Relaxed structures: amorphous Sb30Ga23Te47

A learned potential made each cell by melting and quenching, and DFT then relaxed it at 0 K.

A cell of the glass, with its volume free (Ga23Sb29Te46), relaxed in r2SCAN+rVV10:
98
Lattice="14.7436 0 0 0 14.7436 0 0 0 14.7436" pbc="T T T"
Sb 0.16 1.058 0.088
Ga 13.968 4.78 0.243
Te 12.095 6.65 0.185
Sb 9.193 4.223 0.44
Ga 5.9 6.513 0.407
Te 1.669 5.622 0.663
Te 10.608 0.746 0.91
Te 3.691 12.253 1.041
Te 8.061 12.287 1.244
Sb 2.657 1.98 1.465
Ga 13.339 8.523 1.535
Sb 2.599 9.638 1.884
Te 11.824 10.651 1.876
Te 0.1 13.553 1.902
Te 13.331 2.863 2.062
Ga 7.357 3.449 2.273
Ga 8.688 14.576 2.451
Te 6.382 1.092 2.583
Ga 5.784 11.869 2.575
Ga 2.669 14.286 2.645
Sb 10.835 5.081 2.704
Sb 9.045 9.688 2.673
Te 5.522 5.368 2.759
Ga 1.162 5.713 3.23
Te 5.93 9.329 3.314
Sb 0.961 2.949 3.736
Te 13.647 7.134 3.818
Sb 12.752 14.304 3.835
Te 0.936 10.835 4.108
Ga 13.066 11.629 4.06
Te 9.67 7.311 4.25
Te 8.853 3.622 4.54
Ga 7.442 5.917 4.576
Te 2.826 7.054 4.722
Te 5.776 13.147 4.83
Te 9.657 13.831 4.827
Ga 9.6 11.192 4.899
Te 3.984 3.198 5.136
Ga 0.696 8.484 5.281
Sb 2.367 13.868 5.304
Sb 0.026 0.833 5.635
Ga 5.804 10.682 5.614
Sb 11.858 10.177 5.851
Sb 4.106 0.936 6.748
Sb 0.663 4.843 6.825
Te 6.256 6.666 6.819
Te 8.016 10.066 6.821
Sb 12.552 5.355 6.85
Te 3.574 10.173 6.966
Te 10.892 1.493 7.09
Ga 5.236 4.305 7.179
Te 12.862 12.237 7.521
Te 7.239 2.627 7.83
Te 0.105 8.924 7.85
Sb 9.053 4.945 8.109
Ga 12.83 7.319 8.578
Ga 11.495 14.285 8.607
Te 1.481 13.437 8.704
Sb 14.689 2.838 8.795
Sb 1.715 6.641 8.867
Sb 4.244 8.19 8.946
Sb 11.491 3.576 8.97
Te 10.614 8.739 8.961
Ga 3.601 11.926 9.009
Ga 7.614 11.375 9.112
Te 5.827 13.262 9.092
Sb 2.569 1.568 9.168
Te 3.783 4.385 9.368
Ga 11.689 11.017 9.591
Te 9.726 12.761 10.037
Te 12.993 0.303 10.631
Sb 6.593 3.126 10.691
Te 8.542 5.89 10.747
Te 7.085 9.389 10.755
Te 2.955 10.12 10.887
Ga 0.008 13.156 10.876
Sb 0.544 4.662 11.061
Te 13.2 6.695 11.118
Te 13.639 10.795 11.283
Sb 4.857 0.797 11.417
Ga 10.584 7.806 11.614
Te 8.968 1.892 11.688
Sb 10.552 4.243 11.995
Te 4.042 6.59 12.005
Sb 5.308 10.685 12.487
Te 13.582 3.196 12.892
Te 3.277 2.654 13.015
Te 1.463 13.46 13.031
Te 10.158 9.96 13.228
Sb 7.95 12.826 13.181
Sb 10.581 14.142 13.172
Sb 5.433 4.488 13.298
Ga 12.032 11.802 13.435
Te 6.173 0.2 13.869
Sb 4.313 8.436 14.158
Ga 14.294 12.061 14.43
Te 8.362 6.878 14.584
Te 0.52 9.517 14.675

A cell of the glass, with its volume free (Ga23Sb31Te48), relaxed in r2SCAN+rVV10:
102
Lattice="15.0839 0 0 0 15.0839 0 0 0 15.0839" pbc="T T T"
Sb 10.258 2.22 0.139
Ga 3.441 14.937 0.174
Sb 8.321 0.012 0.286
Te 2.501 2.484 0.316
Sb 3.291 8.094 0.347
Te 14.37 0.035 0.476
Te 6.242 2.135 0.776
Te 4.808 5.727 0.788
Te 11.381 10.092 0.886
Sb 7.299 8.733 1.248
Ga 5.348 11.64 1.748
Sb 12.654 2.361 1.818
Te 14.029 7.096 1.921
Te 8.085 11.383 2.102
Sb 7.8 4.869 2.516
Sb 9.388 7.282 2.612
Sb 4.807 9.152 2.622
Te 4.084 13.925 2.618
Sb 1.519 7.899 2.659
Ga 13.041 9.463 2.744
Ga 6.038 0.651 3.011
Te 11.963 13.409 3.006
Te 8.422 14.588 3.108
Te 15.05 11.059 3.18
Sb 0.599 3.868 3.346
Sb 11.742 4.716 3.28
Sb 2.842 5.616 3.865
Sb 9.505 3.061 4.03
Te 15.077 14.863 4.169
Sb 12.341 0.811 4.301
Te 5.298 2.805 4.391
Sb 2.066 1.654 4.586
Ga 8.606 10.256 4.55
Te 7.662 7.862 4.855
Te 11.274 9.771 4.917
Te 13.614 4.053 5.317
Ga 11.92 12.29 5.382
Ga 0.317 10.217 5.627
Te 3.048 9.726 5.722
Ga 2.136 7.191 5.902
Te 14.53 7.67 5.9
Te 6.939 11.758 6.069
Ga 9.235 4.124 6.436
Te 10.18 13.832 6.613
Ga 0.479 14.046 6.691
Te 10.574 6.416 6.782
Te 3.06 13.56 6.815
Ga 5.49 2.466 6.93
Sb 1.095 2.817 7.079
Te 14.011 11.911 7.122
Sb 6.239 7.565 7.703
Te 6.618 0.275 7.834
Sb 5.151 10.287 7.804
Ga 8.779 12.131 7.982
Te 14.539 0.86 8.115
Te 10.617 2.487 8.093
Te 7.08 4.28 8.052
Te 2.335 6.15 8.372
Ga 14.886 6.881 8.422
Ga 8.861 7.771 8.395
Te 10.131 10.023 8.594
Te 3.465 2.469 8.719
Ga 4.028 14.96 8.8
Ga 11.176 5.004 8.955
Ga 8.2 2.092 9.186
Te 13.709 4.735 9.581
Te 13.781 8.732 9.879
Te 11.613 14.503 9.951
Te 2.769 10.043 10.245
Te 7.506 13.034 10.188
Te 5.8 7.058 10.466
Ga 3.217 7.522 10.502
Te 9.57 6.185 10.689
Sb 7.131 10.22 10.77
Te 14.697 12.55 10.887
Te 3.94 13.856 11.207
Ga 0.457 10.153 11.36
Ga 9.495 14.371 11.416
Te 0.441 1.429 11.667
Te 8.357 1.702 11.753
Sb 11.306 9.984 11.89
Sb 13.965 6.647 11.951
Ga 1.407 14.071 11.957
Ga 11.343 7.347 12.392
Sb 12.797 0.038 12.476
Te 2.373 6.077 12.542
Sb 11.54 2.706 12.681
Sb 3.591 2.646 12.766
Sb 5.098 9.7 12.843
Sb 5.037 5.148 13.118
Sb 8.803 10.51 13.107
Sb 5.354 0.463 13.485
Sb 7.409 8.034 13.599
Te 15.038 9.093 13.727
Te 10.473 13.546 13.748
Sb 12.999 11.145 13.929
Te 13.68 4.113 14.141
Ga 0.21 2.063 14.18
Te 5.482 12.112 14.264
Te 1.381 13.396 14.568
Sb 8.611 4.531 14.826
Te 10.698 6.44 14.898

A cell of the glass, with its volume free (Ga23Sb29Te46), relaxed in r2SCAN+rVV10:
98
Lattice="14.7596 0 0 0 14.7596 0 0 0 14.7596" pbc="T T T"
Te 5.462 13.057 0.487
Te 5.129 2.332 0.613
Te 10.439 4.593 0.563
Ga 3.086 7.6 0.92
Sb 8.084 9.873 1.249
Te 10.096 11.869 1.305
Sb 14.259 9.448 1.451
Te 12.692 14.564 1.506
Te 5.56 6.876 1.576
Sb 11.512 9.03 2.148
Te 0.095 4.055 2.258
Te 2.155 0.355 2.369
Ga 14.541 1.5 2.423
Sb 9.954 1.738 2.475
Te 7.366 2.965 2.729
Sb 6.707 11.911 2.772
Ga 10.835 5.35 2.98
Te 1.922 7.331 3.347
Te 0.603 11.607 3.413
Te 12.838 6.868 3.635
Sb 4.171 10.744 3.616
Sb 5.841 0.607 3.79
Te 8.519 6.495 3.789
Sb 3.652 2.528 3.896
Ga 4.478 6.667 4.026
Sb 11.696 11.141 4.054
Sb 9.18 14.278 4.254
Te 11.003 3.404 4.751
Ga 0.753 9.433 4.87
Te 13.847 1.264 5.041
Te 9.036 10.621 5.07
Te 5.666 8.797 5.181
Sb 1.424 14.024 5.226
Te 4.278 12.892 5.4
Sb 8.277 4.226 5.579
Te 5.062 4.757 5.652
Ga 9.36 8.09 5.749
Ga 11.699 7.599 5.927
Sb 11.498 13.97 5.997
Te 0.846 5.203 6.133
Sb 7.554 0.909 6.198
Te 13.153 9.758 6.24
Te 2.942 1.551 6.55
Ga 0.576 2.72 6.745
Te 1.775 8.992 7.333
Ga 4.401 8.707 7.487
Te 10.635 1.361 7.589
Te 12.057 5.677 7.74
Te 14.737 13.074 7.681
Sb 7.253 13.185 7.773
Sb 7.87 7.656 7.885
Sb 9.958 12.01 7.911
Ga 1.754 6.419 8.224
Sb 9.259 5.185 8.28
Sb 2.63 11.952 8.356
Te 14.182 2.177 9.066
Te 4.34 6.577 9.106
Sb 9.866 9.27 9.098
Te 5.312 10.573 9.113
Sb 3.568 14.549 9.338
Ga 0.892 0.004 9.577
Ga 12.665 7.067 9.987
Ga 7.791 14.458 10.034
Sb 10.409 0.319 10.175
Te 13.496 9.612 10.176
Sb 11.956 12.619 10.166
Te 0.451 6.254 10.506
Ga 4.433 8.767 10.809
Ga 0.591 3.657 10.921
Ga 1.787 11.75 10.904
Te 6.402 1.585 10.977
Te 10.396 2.99 11.171
Ga 8.544 9.797 11.321
Te 3.048 2.894 11.364
Sb 10.701 6.339 11.65
Te 4.04 13.116 11.801
Sb 14.715 13.589 11.78
Te 2.098 9.301 12.091
Te 8.207 12.356 12.055
Ga 8.168 2.631 12.588
Te 6.378 8.772 12.615
Ga 13.008 9.289 12.732
Te 7.24 5.076 12.928
Te 13.809 3.297 13.049
Sb 11.022 12.275 13.082
Te 10.386 8.743 13.167
Ga 12.24 5.453 13.648
Sb 11.528 0.378 13.693
Te 2.774 5.746 13.78
Sb 2.094 13.793 13.751
Sb 2.678 1.839 13.988
Te 14.096 7.288 14.115
Ga 6.764 11.152 14.057
Te 13.846 11.349 14.155
Te 8.8 0.704 14.425
Ga 5.229 4.809 14.529
Ga 1.057 3.866 14.663
Te 2.976 10.004 14.652

A cell of the glass, with its volume free (Ga23Sb31Te48), relaxed in r2SCAN+rVV10:
102
Lattice="14.9132 0 0 0 14.9132 0 0 0 14.9132" pbc="T T T"
Te 12.184 9.693 0.101
Te 8.03 13.869 0.178
Te 1.703 9.898 0.335
Te 9.87 2.489 0.373
Te 5.501 3.079 0.401
Te 8.121 8.821 0.541
Ga 5.948 12.24 0.531
Ga 10.508 7.745 0.551
Sb 6.734 6.284 0.702
Te 1.238 1.807 0.943
Sb 0.018 7.724 1.134
Te 14.883 12.877 1.194
Ga 6.458 0.813 1.3
Te 13.359 4.75 1.512
Te 4.298 14.077 1.54
Ga 11.77 0.985 1.665
Sb 2.142 5.83 2.23
Sb 8.455 4.559 2.276
Te 10.59 13.593 2.542
Te 3.981 8.017 2.656
Te 10.529 6.418 2.819
Sb 12.49 11.186 2.802
Ga 1.99 9.803 2.926
Te 5.934 10.842 2.873
Sb 7.966 8.847 3.432
Te 14.514 8.862 3.718
Te 7.238 1.459 3.759
Ga 0.53 13.23 3.77
Te 12.608 1.962 3.906
Sb 4.123 1.521 3.989
Sb 7.005 13.457 4.227
Sb 10.128 10.502 4.547
Te 1.144 0.736 4.572
Te 2.555 11.716 4.587
Ga 11.869 14.511 4.647
Te 6.291 5.225 4.799
Sb 1.585 4.938 4.98
Ga 4.838 7.371 5.11
Te 13.439 12.55 5.431
Te 13.605 5.781 5.65
Sb 4.725 14.338 5.843
Sb 8.964 6.814 5.953
Te 9.689 4.004 6.149
Sb 4.207 3.437 6.199
Te 6.026 9.461 6.234
Te 9.851 0.184 6.302
Te 2.562 7.143 6.405
Sb 11.147 8.697 6.549
Sb 8.487 12.608 6.64
Ga 2.107 14.692 6.813
Ga 12.138 4.096 7.166
Sb 5.989 1.439 7.55
Te 13.352 1.905 7.597
Sb 2.337 10.267 7.738
Te 2.105 2.161 7.901
Ga 14.128 6.76 8.048
Te 14.403 9.391 7.998
Ga 8.198 2.931 8.217
Sb 7.444 7.839 8.23
Ga 11.313 0.589 8.478
Te 1.167 12.863 8.522
Sb 9.47 9.933 8.576
Sb 7.178 13.863 8.993
Te 11.837 5.852 9.247
Te 11.649 12.955 9.206
Te 4.776 5.4 9.357
Te 5.233 11.893 9.376
Te 0.987 5.342 9.51
Sb 7.548 4.983 9.741
Sb 4.073 1.424 9.981
Te 9.923 2.053 10.125
Te 2.968 9.373 10.533
Ga 2.189 14.432 10.52
Te 14.7 0.536 10.627
Ga 13.382 9.59 10.556
Sb 9.21 12.664 10.731
Sb 10.829 8.952 10.907
Ga 4.897 7.553 11.005
Ga 13.68 5.24 11.07
Ga 1.633 7.213 11.338
Ga 13.302 13.377 11.32
Te 7.31 8.095 11.697
Te 14.788 11.297 11.836
Ga 4.515 4.383 11.944
Ga 4.891 12.631 11.924
Te 2.383 2.852 12.047
Te 5.934 0.133 12.076
Sb 7.023 3.543 12.249
Te 14.157 7.521 12.365
Sb 9.278 0.08 12.523
Te 13.286 3.158 12.666
Te 2.459 13.296 12.857
Sb 10.205 10.917 13.05
Te 3.526 6.623 13.141
Ga 7.768 5.885 13.204
Te 10.479 6.225 13.286
Te 5.684 10.705 13.44
Sb 11.656 13.491 13.374
Sb 3.635 0.919 13.99
Sb 0.583 4.165 14.546
Ga 11.667 4.223 14.502
Sb 13.743 0.253 14.888

A cell of the glass, with its volume free (Ga23Sb29Te46), relaxed in r2SCAN+rVV10:
98
Lattice="14.7227 0 0 0 14.7227 0 0 0 14.7227" pbc="T T T"
Te 8.073 14.156 0.087
Sb 8.134 4.496 0.162
Te 10.472 8.235 0.307
Sb 3.512 1.178 0.376
Ga 5.324 9.643 0.423
Te 6.505 6.919 0.499
Sb 13.602 2.622 0.693
Ga 0.825 4.454 0.751
Te 3.101 11.346 0.934
Te 12.282 13.823 0.884
Te 0.375 6.998 0.985
Te 3.411 3.982 1.306
Sb 0.326 13.268 1.336
Sb 10.463 5.575 1.549
Te 5.007 14.256 2.236
Te 6.763 3.214 2.294
Sb 9.63 10.158 2.393
Te 6.826 10.663 2.691
Te 0.92 0.908 2.764
Te 4.059 7.708 2.828
Te 12.029 2.937 3.017
Sb 2.041 9.908 3.033
Ga 11.718 0.349 3.113
Te 13.352 10.011 3.172
Te 9.305 13.944 3.429
Ga 14.396 12.334 3.749
Te 8.409 6.997 3.809
Ga 2.966 14.495 4.005
Ga 6.301 8.502 4.135
Sb 7.072 0.846 4.255
Ga 7.154 4.814 4.395
Te 1.001 4.245 4.485
Ga 2.872 6.22 4.702
Te 12.156 6.513 4.807
Te 4.203 1.809 5.119
Te 2.028 12.183 5.056
Ga 13.796 8.471 5.238
Te 12.9 13.968 5.271
Te 9.01 3.294 5.491
Ga 10.351 13.206 5.766
Te 4.992 5.231 5.907
Te 6.113 13.178 5.939
Te 1.639 8.158 6.012
Te 9.821 10.681 6.055
Ga 13.862 5.191 6.194
Ga 2.303 2.94 6.421
Te 5.77 8.951 6.714
Ga 7.368 11.008 6.856
Te 12.854 2.889 7.188
Te 9.556 7.276 7.217
Te 13.126 9.775 7.535
Te 1.387 0.67 7.574
Te 9.762 0.127 7.783
Ga 9.154 4.615 7.767
Ga 0.196 6.398 8.013
Ga 7.263 14.021 8.153
Te 3.341 11.938 8.492
Te 2.033 4.427 8.65
Sb 6.704 4.938 8.767
Ga 11.471 8.079 8.779
Ga 0.144 2.563 8.948
Sb 7.461 7.753 9.133
Te 5.689 1.106 9.246
Sb 11.168 3.732 9.32
Sb 0.444 8.795 9.313
Ga 3.342 14.519 9.275
Sb 11.071 12.294 9.357
Te 7.485 11.7 9.498
Sb 13.802 13.391 9.496
Te 12.724 6.026 9.915
Sb 3.727 6.924 10.062
Ga 4.971 11.318 10.444
Sb 1.207 11.753 10.625
Te 10.909 9.68 10.844
Te 14.015 2.553 11.425
Sb 3.774 2.777 11.395
Sb 9.469 1.548 11.513
Sb 7.436 4.377 11.486
Te 9.082 6.707 11.553
Te 4.998 8.935 11.593
Sb 2.219 14.309 11.708
Ga 4.876 5.197 11.801
Sb 1.4 6.689 11.783
Sb 13.46 8.729 11.797
Sb 10.599 13.584 11.888
Sb 6.987 14.706 12.044
Sb 13.435 13.928 12.302
Te 4.405 12.8 12.606
Sb 1.43 3.927 12.716
Te 14.098 11.181 13.213
Te 7.459 10.611 13.354
Sb 5.699 2.159 13.487
Ga 8.204 8.118 13.591
Te 11.794 4.347 13.918
Ga 4.271 5.818 14.096
Sb 2.539 7.9 14.12
Te 9.991 1.84 14.278
Sb 9.8 11.858 14.578

A cell of the glass, with its volume free (Ga23Sb31Te48), relaxed in r2SCAN+rVV10:
102
Lattice="14.969 0 0 0 14.969 0 0 0 14.969" pbc="T T T"
Ga 13.764 5.798 0.016
Te 9.139 1.095 0.096
Sb 11.313 10.089 0.134
Te 1.42 5.927 0.429
Te 13.045 14.447 0.371
Ga 10.447 3.295 0.549
Ga 2.139 8.394 0.857
Ga 10.024 6.52 1.111
Te 13.034 3.373 1.226
Te 5.716 4.221 1.164
Te 1.894 2.001 1.291
Te 5.87 14.222 1.271
Te 8.94 8.855 1.454
Te 12.49 7.274 1.856
Sb 2.37 12.265 1.907
Te 0.611 10.078 2.113
Te 4.369 8.021 2.333
Sb 4.927 10.9 2.449
Te 9.374 4.524 2.765
Ga 12.428 13.92 2.861
Ga 11.98 4.922 3.108
Te 11.378 11.534 3.264
Sb 4.191 0.047 3.379
Sb 8.289 12.709 3.458
Ga 2.459 3.149 3.569
Sb 8.569 0.632 3.653
Te 1.216 5.544 4.044
Te 11.321 0.974 4.119
Te 14.724 13.437 4.12
Sb 5.038 2.706 4.177
Ga 3.231 7.135 4.59
Te 7.199 9.126 4.862
Sb 5.865 13.309 5.026
Ga 13.354 11.388 5.068
Sb 10.962 7.872 5.224
Te 0.657 2.042 5.296
Te 13.982 8.97 5.429
Te 12.54 5.402 5.623
Sb 8.36 6.446 5.899
Te 5.059 5.908 6.112
Te 2.739 9.271 6.05
Te 9.334 12.652 6.194
Te 2.529 13.034 6.284
Sb 7.706 0.068 6.388
Ga 5.299 8.618 6.705
Te 8.605 3.465 6.751
Sb 0.813 4.579 6.776
Ga 2.234 0.643 6.881
Te 4.545 1.955 6.913
Ga 8.226 10.348 7.053
Ga 11.161 3.694 7.164
Te 12.979 12.655 7.481
Te 10.634 9.216 7.652
Te 12.311 1.514 7.899
Ga 0.554 12.722 8.031
Sb 4.745 12.252 8.073
Sb 3.518 4.603 8.157
Ga 1.756 8.507 8.464
Te 14.431 7.33 8.731
Sb 8.317 7.203 8.767
Sb 6.47 9.484 8.889
Te 0.807 0.185 9.068
Ga 8.692 3.646 9.431
Sb 6.575 14.284 9.426
Te 11.042 5.041 9.489
Te 1.141 10.799 9.736
Te 3.652 7.286 9.797
Sb 12.512 10.831 9.809
Te 9.941 12.043 9.947
Ga 12.663 2.974 10.011
Te 6.643 5.134 9.97
Te 0.312 3.647 10.125
Te 4.725 1.243 10.465
Sb 3.595 11.957 10.712
Ga 2.733 14.505 10.778
Te 8.692 1.44 10.874
Ga 0.016 6.206 11.066
Sb 11.352 14.634 11.377
Te 13.653 12.82 11.654
Te 6.579 12.84 11.891
Te 8.338 8.626 12.112
Ga 8.73 11.259 12.149
Te 3.373 3.821 12.438
Sb 2.371 6.536 12.36
Sb 11.852 8.77 12.431
Te 12.44 2.148 12.486
Sb 12.721 5.966 12.545
Sb 0.543 2.8 12.844
Te 1.342 0.133 12.971
Te 14.62 9.017 13.054
Ga 7.352 1.962 13.189
Sb 6.832 4.637 13.538
Sb 5.115 0.505 13.637
Te 3.285 9.524 13.621
Te 9.685 5.22 13.763
Sb 2.243 12.199 13.98
Ga 10.811 14.182 13.97
Sb 14.301 11.531 14.352
Sb 6.912 8.259 14.484
Sb 5.614 10.907 14.62
Sb 9.32 12.078 14.58
Ga 4.026 2.643 14.873
